Relaxed structures: Im-3m Mo(100) on P6/mmm BaAg5(10-10)

8 cells of Mo(100) on 3 of BaAg5(10-10), with [01-1] along [0001]; the film is strained by +2.0% and −1.9% in the plane and +0.1% along its normal. The learned potential PET-MAD placed the film on the substrate, for up to three pairs of terminations. DFT then relaxed up to 6 Å on each side of the interface, with the rest of the substrate held and the rest of the film rigid, and the same atoms of each slab alone.

The interface (Ag45Ba9Mo64), relaxed in r2SCAN+rVV10:
118
Lattice="4.5406 0 0 0 17.4748 0 0 0 40.32" pbc="T T F"
Ba 0.004 2.912 7.244
Ba 0.004 8.737 7.244
Ba 0.004 14.562 7.244
Ag 2.266 -0.001 7.404
Ag 2.266 5.823 7.404
Ag 2.266 11.648 7.404
Ag 4.537 0.003 9.065
Ag 4.537 5.828 9.065
Ag 4.537 11.653 9.065
Ag 2.268 1.475 9.835
Ag 2.268 4.35 9.84
Ag 2.268 7.3 9.835
Ag 2.268 10.175 9.84
Ag 2.268 13.125 9.835
Ag 2.268 15.999 9.84
Ag 4.538 2.913 10.647
Ag 4.538 8.738 10.647
Ag 4.538 14.563 10.647
Ba 0 0 12.355
Ag 2.27 2.912 12.355
Ba 0 5.825 12.355
Ag 2.27 8.737 12.355
Ba 0 11.65 12.355
Ag 2.27 14.562 12.355
Ag 0 2.912 14.036
Ag 0 8.737 14.036
Ag 0 14.562 14.036
Ag 2.27 1.456 14.877
Ag 2.27 4.369 14.877
Ag 2.27 7.281 14.877
Ag 2.27 10.194 14.877
Ag 2.27 13.106 14.877
Ag 2.27 16.019 14.877
Ag 0 0 15.718
Ag 0 5.825 15.718
Ag 0 11.65 15.718
Ag 2.271 11.806 17.277
Ag 2.271 17.323 17.278
Ba 4.54 14.563 17.398
Ba 0.001 8.635 17.542
Ba 0.001 3.01 17.552
Ag 2.272 5.823 17.837
Ag 0.002 11.881 19.058
Ag 0.001 17.251 19.064
Ag 2.272 1.29 19.51
Ag 2.272 10.329 19.474
Ag 0.001 5.83 19.898
Ag 2.272 16.076 20.072
Ag 2.272 3.884 20.228
Ag 2.271 7.764 20.232
Ag 2.272 12.969 20.182
Ag 0.002 14.554 20.653
Ag 0.001 1.98 20.789
Ag 0.002 9.679 20.778
Mo 2.272 5.826 22.153
Mo 0.001 4.192 22.302
Mo 0 7.494 22.302
Mo 0.001 12.21 22.293
Mo 0.002 16.897 22.305
Mo 2.272 1.544 22.378
Mo 2.272 10.217 22.36
Mo 2.272 14.6 22.406
Mo 2.272 16.803 23.748
Mo 0.002 1.515 23.76
Mo 2.272 3.675 23.786
Mo 2.272 8.015 23.77
Mo 0.002 10.172 23.764
Mo 2.272 12.384 23.756
Mo 0.002 14.591 23.755
Mo 0.002 5.846 24.037
Mo 2.272 1.486 25.414
Mo 0.001 3.642 25.427
Mo 0.002 8.054 25.424
Mo 2.272 10.208 25.404
Mo 0.002 12.395 25.383
Mo 2.272 14.586 25.408
Mo 0.002 16.779 25.387
Mo 2.272 5.851 25.465
Mo 0.002 1.478 26.924
Mo 2.272 3.659 26.944
Mo 2.272 8.038 26.939
Mo 0.002 10.219 26.923
Mo 2.272 12.405 26.914
Mo 0.002 14.585 26.912
Mo 2.272 16.765 26.913
Mo 0.002 5.85 27.006
Mo 2.272 1.479 28.547
Mo 0.001 3.664 28.547
Mo 2.272 5.848 28.547
Mo 0.001 8.033 28.547
Mo 2.272 10.217 28.547
Mo 0.001 12.401 28.547
Mo 2.272 14.586 28.547
Mo 0.001 16.77 28.547
Mo 0.002 1.48 30.081
Mo 2.273 3.665 30.081
Mo 0.002 5.849 30.081
Mo 2.273 8.034 30.081
Mo 0.002 10.218 30.081
Mo 2.273 12.402 30.081
Mo 0.002 14.587 30.081
Mo 2.273 16.771 30.081
Mo 2.276 1.479 31.74
Mo 0.006 3.663 31.74
Mo 2.276 5.848 31.74
Mo 0.006 8.032 31.74
Mo 2.276 10.216 31.74
Mo 0.006 12.4 31.74
Mo 2.276 14.585 31.74
Mo 0.006 16.769 31.74
Mo 0.015 1.482 33.096
Mo 2.285 3.666 33.096
Mo 0.015 5.85 33.096
Mo 2.285 8.035 33.096
Mo 0.015 10.219 33.096
Mo 2.285 12.403 33.096
Mo 0.015 14.588 33.096
Mo 2.285 16.772 33.096

The strained slab of Im-3m Mo(100) alone (Mo64), relaxed in r2SCAN+rVV10:
64
Lattice="4.5406 0 0 0 17.4748 0 0 0 24" pbc="T T F"
Mo 2.277 6.131 6.631
Mo 0.013 7.777 6.637
Mo 0.013 12.665 6.638
Mo 2.276 14.311 6.631
Mo 2.269 1.479 6.705
Mo 4.529 3.648 6.686
Mo 2.232 10.222 6.684
Mo 4.53 16.799 6.686
Mo 4.539 1.484 8.037
Mo 2.269 3.66 8.029
Mo 4.539 10.221 8.017
Mo 2.269 16.782 8.031
Mo 0 5.813 8.087
Mo 2.27 8.083 8.09
Mo 2.27 12.359 8.09
Mo 0 14.629 8.086
Mo 2.269 1.484 9.696
Mo 4.539 3.657 9.715
Mo 2.27 5.849 9.683
Mo 4.54 8.046 9.679
Mo 2.268 10.221 9.729
Mo 4.539 12.396 9.679
Mo 2.27 14.593 9.683
Mo 4.538 16.786 9.714
Mo 4.54 1.484 11.203
Mo 2.269 3.675 11.203
Mo 0 5.848 11.216
Mo 2.27 8.037 11.22
Mo 4.538 10.221 11.204
Mo 2.269 12.405 11.22
Mo 0 14.595 11.216
Mo 2.269 16.767 11.203
Mo 2.269 1.483 12.827
Mo 4.539 3.668 12.827
Mo 2.269 5.852 12.827
Mo 4.539 8.037 12.827
Mo 2.269 10.221 12.827
Mo 4.539 12.405 12.827
Mo 2.269 14.59 12.827
Mo 4.539 16.774 12.827
Mo 4.54 1.484 14.36
Mo 2.27 3.669 14.36
Mo 4.54 5.853 14.36
Mo 2.27 8.038 14.36
Mo 4.54 10.222 14.36
Mo 2.27 12.406 14.36
Mo 4.54 14.591 14.36
Mo 2.27 16.775 14.36
Mo 2.273 1.483 16.02
Mo 0.003 3.667 16.02
Mo 2.273 5.851 16.02
Mo 0.003 8.036 16.02
Mo 2.273 10.22 16.02
Mo 0.003 12.405 16.02
Mo 2.273 14.589 16.02
Mo 0.003 16.773 16.02
Mo 0.011 1.486 17.376
Mo 2.282 3.67 17.376
Mo 0.011 5.854 17.376
Mo 2.282 8.039 17.376
Mo 0.011 10.223 17.376
Mo 2.282 12.408 17.376
Mo 0.011 14.592 17.376
Mo 2.282 16.776 17.376

The interface (Ag45Ba9Mo64), relaxed in r2SCAN+rVV10:
118
Lattice="4.5406 0 0 0 17.4748 0 0 0 40.32" pbc="T T F"
Ag 4.536 0.002 7.051
Ag 4.536 5.827 7.051
Ag 4.536 11.652 7.051
Ag 2.267 1.421 7.8
Ag 2.267 4.408 7.799
Ag 2.267 7.246 7.8
Ag 2.267 10.233 7.799
Ag 2.267 13.071 7.8
Ag 2.267 16.058 7.799
Ag 4.536 2.915 8.396
Ag 4.536 8.74 8.396
Ag 4.536 14.565 8.396
Ba 4.534 0 10.241
Ag 2.269 2.914 10.234
Ba 4.534 5.824 10.241
Ag 2.269 8.739 10.234
Ba 4.534 11.649 10.241
Ag 2.269 14.564 10.234
Ag 0 2.912 11.905
Ag 0 8.737 11.905
Ag 0 14.562 11.905
Ag 2.27 1.456 12.746
Ag 2.27 4.369 12.746
Ag 2.27 7.281 12.746
Ag 2.27 10.194 12.746
Ag 2.27 13.106 12.746
Ag 2.27 16.019 12.746
Ag 0 0 13.587
Ag 0 5.825 13.587
Ag 0 11.65 13.587
Ag 2.27 0 15.268
Ba 0 2.912 15.268
Ag 2.27 5.825 15.268
Ba 0 8.737 15.268
Ag 2.27 11.65 15.268
Ba 0 14.562 15.268
Ag 0.041 5.84 16.946
Ag 4.49 11.65 16.907
Ag 0.042 17.457 16.946
Ag 2.423 1.443 17.822
Ag 2.423 4.376 17.819
Ag 2.259 7.312 17.775
Ag 2.192 10.2 17.75
Ag 2.192 13.097 17.751
Ag 2.259 15.984 17.777
Ag 0.226 2.909 18.569
Ag 4.451 8.731 18.633
Ag 4.45 14.563 18.634
Ba 4.297 11.648 20.237
Ba 0.359 5.829 20.272
Ag 2.1 8.965 20.333
Ag 2.097 14.326 20.337
Ba 0.354 17.461 20.273
Ag 2.729 2.911 20.379
Mo 1.121 2.912 22.647
Mo 3.865 9.166 22.617
Mo 3.871 14.131 22.617
Mo 3.397 1.079 22.698
Mo 3.4 4.744 22.699
Mo 1.583 7.556 22.715
Mo 1.692 11.653 22.732
Mo 1.587 15.744 22.715
Mo 1.369 0.748 24.127
Mo 1.369 5.077 24.127
Mo 3.744 7.246 24.134
Mo 3.792 11.651 24.061
Mo 3.746 16.054 24.134
Mo 1.529 9.506 24.165
Mo 1.53 13.796 24.166
Mo 3.58 2.912 24.271
Mo 3.758 9.469 25.738
Mo 3.758 13.832 25.738
Mo 3.692 0.713 25.791
Mo 1.381 2.913 25.782
Mo 3.692 5.112 25.791
Mo 1.462 7.276 25.757
Mo 1.49 11.65 25.785
Mo 1.462 16.024 25.757
Mo 1.44 0.716 27.286
Mo 3.705 2.913 27.322
Mo 1.44 5.11 27.286
Mo 3.724 7.281 27.282
Mo 1.463 9.468 27.284
Mo 3.735 11.65 27.273
Mo 1.462 13.832 27.285
Mo 3.724 16.02 27.282
Mo 3.721 0.728 28.893
Mo 1.451 2.912 28.893
Mo 3.721 5.097 28.893
Mo 1.451 7.281 28.893
Mo 3.721 9.466 28.893
Mo 1.451 11.65 28.893
Mo 3.721 13.834 28.893
Mo 1.451 16.019 28.893
Mo 1.452 0.729 30.427
Mo 3.722 2.914 30.427
Mo 1.452 5.098 30.427
Mo 3.722 7.282 30.427
Mo 1.452 9.467 30.427
Mo 3.722 11.651 30.427
Mo 1.452 13.835 30.427
Mo 3.722 16.02 30.427
Mo 3.726 0.728 32.086
Mo 1.455 2.912 32.086
Mo 3.726 5.096 32.086
Mo 1.455 7.28 32.086
Mo 3.726 9.465 32.086
Mo 1.455 11.649 32.086
Mo 3.726 13.834 32.086
Mo 1.455 16.018 32.086
Mo 1.464 0.73 33.442
Mo 3.735 2.915 33.442
Mo 1.464 5.099 33.442
Mo 3.735 7.284 33.442
Mo 1.464 9.468 33.442
Mo 3.735 11.652 33.442
Mo 1.464 13.836 33.442
Mo 3.735 16.021 33.442
